Relaxed point defects in Nd2ThPt2 (Pnnm)

Each is one defect in a periodic cell, named by the atoms that it adds and removes. Nearby atoms may have rearranged, and its site needn't be the most stable one. Unless it was free, the lattice is the bulk crystal's, which may come from another functional.

One interstitial H atom (HNd16Pt16Th8, net moment 2.8 μB), relaxed in r2SCAN with the lattice free:
41
Lattice="0 0 -7.7431 0.0233 -10.3409 0 -13.6323 0.0309 19.3578" pbc="T T T"
Pt -0.244 -3.999 -5.802
Th -1.737 -5.982 -3.878
Nd -1.963 -2.242 -3.878
Pt -3.282 -4.322 -1.952
Pt -0.244 -3.999 -1.955
Nd -1.438 -9.321 -1.943
Pt -3.512 -8.719 -0.007
Th -1.756 -5.976 -0.007
Nd -5.4 -3.68 -0.007
Nd -1.962 -2.236 -0.007
Nd -1.438 -9.321 1.929
Nd -4.975 -6.932 1.928
Pt -3.282 -4.322 1.939
Th -4.981 -0.316 1.924
Pt -6.532 -8.658 3.865
Pt -3.514 -8.73 3.865
Nd -5.437 -3.692 3.865
Pt -7.05 -1.222 3.865
Th -8.565 -9.579 5.797
Nd -4.975 -6.932 5.801
Nd -8.817 -2.985 5.813
Th -4.981 -0.316 5.805
Pt -6.528 -8.673 7.736
Nd -8.287 -6.248 7.736
H -9.408 -4.192 7.736
Pt -7.07 -1.235 7.736
Pt -10.125 -0.841 7.736
Th -8.565 -9.579 9.676
Pt -10.343 -6.834 9.698
Nd -8.817 -2.985 9.66
Nd -11.802 -8.621 11.608
Nd -8.257 -6.231 11.608
Th -11.787 -4.868 11.608
Pt -10.108 -0.89 11.608
Pt -13.355 -6.863 13.532
Pt -10.343 -6.834 13.518
Nd -12.262 -1.491 13.545
Nd -11.792 -8.583 15.48
Th -11.724 -4.842 15.48
Pt -13.355 -6.863 17.427
Nd -12.262 -1.491 17.414
